Relaxed structures: Zn0.3125Cd0.6875Se/Zn0.25Cd0.4375Mg0.3125S0.375Se0.625 on InP(001)

Each layer is strained to the substrate's lattice, and an alloy is one quasirandom cell.

Bulk Zn0.25Cd0.4375Mg0.3125S0.375Se0.625, strained in its (001) plane (7 Cd, 5 Mg, 6 S, 10 Se and 4 Zn atoms), relaxed in r2SCAN+rVV10:
32
Lattice="8.3226 0 0 0 8.3226 0 0 0 11.5356" pbc="T T T"
Cd 8.267 4.23 0.675
Mg 8.316 8.261 0.694
Cd 4.177 4.146 0.766
Zn 4.183 8.317 0.794
Se 2.13 0.045 2.113
Se 6.191 8.243 2.214
Se 2.039 4.113 2.27
Se 6.243 4.223 2.384
Mg 2.058 2.026 3.713
Mg 6.26 2.025 3.714
Cd 2.18 6.29 3.727
Zn 6.135 6.276 3.729
S 0.002 1.982 5.032
Se 8.21 6.32 5.047
Se 4.155 2.083 5.183
S 4.273 6.272 5.198
Cd 0.02 4.099 6.439
Mg 8.317 0.059 6.522
Zn 4.135 4.244 6.454
Zn 4.195 8.284 6.495
S 2.16 8.303 7.71
S 6.185 0.053 7.779
S 2.198 4.184 7.787
Se 6.126 4.122 7.889
Cd 2.15 2.054 9.21
Mg 6.187 1.978 9.273
Cd 2.075 6.272 9.251
Cd 6.254 6.339 9.303
Se 8.286 2.026 10.72
S 0.017 6.313 10.754
Se 4.209 1.949 10.853
Se 4.148 6.353 10.875

A superlattice of the two layers (25 Cd, 8 Mg, 8 S, 40 Se and 15 Zn atoms), relaxed in r2SCAN:
96
Lattice="8.3226 0 0 0 8.3226 0 0 0 35.5508" pbc="T T T"
Zn 8.284 0.088 0.748
Zn 8.268 4.098 0.713
Cd 4.24 4.202 0.687
Zn 4.241 8.289 0.725
Se 2.106 8.304 1.989
Se 1.989 4.17 2.054
Se 6.252 0.097 2.181
Se 6.354 4.055 2.254
Cd 2.096 2.056 3.62
Cd 2.057 6.26 3.646
Zn 6.261 2.054 3.682
Cd 6.273 6.26 3.724
Se 4.264 2.076 5.132
Se 8.248 2.06 5.134
Se 0.039 6.229 5.318
Se 4.13 6.232 5.271
Cd 0.02 0.047 6.832
Cd 4.13 0.04 6.827
Cd 0.023 4.081 6.841
Cd 4.133 4.105 6.835
Se 6.239 4.152 8.412
Se 6.243 8.319 8.392
Se 2.065 0.106 8.494
Se 2.077 4.027 8.516
Zn 2.05 2.053 9.996
Cd 6.27 2.065 10.008
Cd 2.044 6.237 9.994
Cd 6.27 6.246 10
Se 4.048 1.974 11.423
Se 0.106 2.088 11.533
Se 4.163 6.329 11.566
Se 8.309 6.217 11.671
Zn 0.003 0.031 12.928
Zn 4.144 0.038 12.926
Zn 0.005 4.111 12.989
Cd 4.152 4.101 12.974
Se 2.074 0.015 14.267
Se 6.234 0.131 14.283
Se 1.971 4.137 14.441
Se 6.34 4.027 14.455
Cd 6.236 6.296 15.824
Zn 6.263 2.021 15.885
Cd 2.073 6.299 15.927
Cd 2.057 2.013 15.994
Se 4.303 1.954 17.395
Se 8.167 1.996 17.436
Se 4.185 6.343 17.496
Se 8.283 6.307 17.48
Zn 4.21 0.017 18.932
Cd 4.204 4.117 18.914
Cd 8.234 4.156 18.972
Mg 8.243 8.308 19.019
Se 2.154 0.087 20.294
Se 2.08 4.096 20.469
Se 6.128 8.269 20.493
Se 6.191 4.217 20.647
Mg 2.064 2.033 21.95
Cd 2.186 6.306 21.895
Mg 6.242 2.043 21.995
Zn 6.104 6.279 21.982
S 0.008 1.99 23.271
Se 8.22 6.336 23.254
S 4.242 6.276 23.444
Se 4.137 2.081 23.45
Cd 0.029 4.124 24.671
Zn 4.127 4.248 24.71
Mg 8.309 0.062 24.76
Zn 4.185 8.28 24.76
S 6.185 0.056 26.037
S 2.196 4.19 26.046
S 2.147 8.306 25.971
Se 6.132 4.133 26.13
Mg 6.188 1.993 27.521
Cd 2.166 2.06 27.474
Cd 2.096 6.275 27.517
Cd 6.245 6.34 27.571
Se 8.29 2.034 28.963
S 0.024 6.3 29.002
Se 4.222 1.96 29.133
Se 4.151 6.359 29.175
Mg 0.007 8.256 30.445
Cd 8.291 4.225 30.473
Zn 4.181 0.009 30.639
Cd 4.184 4.144 30.617
Se 2.091 0.06 31.934
Se 6.255 8.273 31.99
Se 2.033 4.122 32.119
Se 6.283 4.245 32.202
Mg 6.342 2.035 33.508
Zn 6.215 6.331 33.52
Mg 1.983 2.031 33.562
Cd 2.117 6.314 33.579
Se 4.184 1.955 34.846
S 4.314 6.382 34.9
S 8.301 2.069 34.987
Se 8.19 6.276 35.008
